Relaxed structures: monolayer PbI2 on In(001)

The learned potential PET-MAD placed the sheet on the contact. DFT then relaxed the sheet and the contact's outer planes.

The sheet on a slab of the contact (I16In56Pb8), relaxed in r2SCAN+rVV10:
80
Lattice="4.5557 0 0 0 31.563 0 0 0 28.721" pbc="T T F"
In 2.278 0 6.993
In 0 2.254 6.993
In 2.278 4.509 6.993
In 0 6.763 6.993
In 2.278 9.018 6.993
In 0 11.273 6.993
In 2.278 13.527 6.993
In 0 15.781 6.993
In 2.278 18.036 6.993
In 0 20.291 6.993
In 2.278 22.545 6.993
In 0 24.799 6.993
In 2.278 27.054 6.993
In 0 29.308 6.993
In 0 0 9.472
In 2.278 2.254 9.472
In 0 4.509 9.472
In 2.278 6.763 9.472
In 0 9.018 9.472
In 2.278 11.273 9.472
In 0 13.527 9.472
In 2.278 15.781 9.472
In 0 18.036 9.472
In 2.278 20.291 9.472
In 0 22.545 9.472
In 2.278 24.799 9.472
In 0 27.054 9.472
In 2.278 29.308 9.472
In 2.278 0 11.933
In 0 2.254 11.933
In 2.278 4.509 11.933
In 0 6.763 11.933
In 2.278 9.018 11.933
In 0 11.273 11.933
In 2.278 13.527 11.933
In 0 15.781 11.933
In 2.278 18.036 11.933
In 0 20.291 11.933
In 2.278 22.545 11.933
In 0 24.799 11.933
In 2.278 27.054 11.933
In 0 29.308 11.933
In 4.526 0.009 14.418
In 2.242 2.244 14.421
In 0.012 4.513 14.431
In 2.314 6.763 14.415
In 0.003 9.019 14.44
In 2.239 11.275 14.413
In 4.536 13.509 14.442
In 2.309 15.784 14.42
In 0.036 18.025 14.425
In 2.265 20.297 14.431
In 4.516 22.543 14.412
In 2.27 24.795 14.437
In 0.035 27.056 14.417
In 2.299 29.299 14.445
I 3.346 2.934 17.994
I 1.03 6.866 17.991
I 3.345 10.809 17.979
I 1.05 14.788 17.984
I 3.313 18.714 17.993
I 1.073 22.652 17.995
I 3.313 26.595 17.983
I 1.051 30.554 17.987
Pb 3.331 0.301 19.897
Pb 1.059 4.247 19.898
Pb 3.321 8.191 19.898
Pb 1.056 12.142 19.863
Pb 3.328 16.084 19.902
Pb 1.046 20.025 19.899
Pb 3.338 23.972 19.898
Pb 1.044 27.917 19.881
I 1.051 1.616 21.784
I 3.34 5.561 21.786
I 1.037 9.519 21.772
I 3.337 13.443 21.764
I 1.052 17.399 21.791
I 3.318 21.343 21.785
I 1.064 25.293 21.779
I 3.319 29.229 21.773

The sheet on a slab of the contact (I16In70Pb8), relaxed in r2SCAN+rVV10:
94
Lattice="4.5557 0 0 0 31.563 0 0 0 31.2515" pbc="T T F"
In 0 0 7.08
In 2.278 2.254 7.08
In 0 4.509 7.08
In 2.278 6.763 7.08
In 0 9.018 7.08
In 2.278 11.273 7.08
In 0 13.527 7.08
In 2.278 15.781 7.08
In 0 18.036 7.08
In 2.278 20.291 7.08
In 0 22.545 7.08
In 2.278 24.799 7.08
In 0 27.054 7.08
In 2.278 29.308 7.08
In 2.278 0 9.523
In 0 2.254 9.523
In 2.278 4.509 9.523
In 0 6.763 9.523
In 2.278 9.018 9.523
In 0 11.273 9.523
In 2.278 13.527 9.523
In 0 15.781 9.523
In 2.278 18.036 9.523
In 0 20.291 9.523
In 2.278 22.545 9.523
In 0 24.799 9.523
In 2.278 27.054 9.523
In 0 29.308 9.523
In 0 0 11.974
In 2.278 2.254 11.974
In 0 4.509 11.974
In 2.278 6.763 11.974
In 0 9.018 11.974
In 2.278 11.273 11.974
In 0 13.527 11.974
In 2.278 15.781 11.974
In 0 18.036 11.974
In 2.278 20.291 11.974
In 0 22.545 11.974
In 2.278 24.799 11.974
In 0 27.054 11.974
In 2.278 29.308 11.974
In 2.278 0 14.435
In 0 2.254 14.435
In 2.278 4.509 14.435
In 0 6.763 14.435
In 2.278 9.018 14.435
In 0 11.273 14.435
In 2.278 13.527 14.435
In 0 15.781 14.435
In 2.278 18.036 14.435
In 0 20.291 14.435
In 2.278 22.545 14.435
In 0 24.799 14.435
In 2.278 27.054 14.435
In 0 29.308 14.435
In 4.543 0 16.901
In 2.253 2.249 16.886
In 4.555 4.512 16.904
In 2.301 6.767 16.868
In 0.013 9.009 16.896
In 2.259 11.277 16.892
In 4.535 13.523 16.897
In 2.288 15.792 16.895
In 0.023 18.033 16.873
In 2.278 20.286 16.903
In 4.534 22.545 16.888
In 2.271 24.797 16.902
In 0.021 27.064 16.88
In 2.297 29.299 16.884
I 3.715 2.506 20.439
I 3.701 10.403 20.442
I 1.429 14.339 20.437
I 1.436 22.237 20.443
I 3.686 26.176 20.447
I 1.394 6.453 20.45
I 3.671 18.299 20.454
I 1.403 30.134 20.45
Pb 1.424 3.82 22.349
Pb 1.421 11.716 22.347
Pb 3.698 15.656 22.345
Pb 3.683 7.772 22.354
Pb 1.406 19.612 22.36
Pb 3.704 23.548 22.351
Pb 1.41 27.496 22.352
Pb 3.689 31.447 22.354
I 1.406 1.198 24.245
I 3.708 5.14 24.235
I 1.401 9.087 24.241
I 3.698 13.033 24.237
I 1.426 16.971 24.233
I 1.429 24.868 24.239
I 3.689 28.811 24.239
I 3.678 20.925 24.25
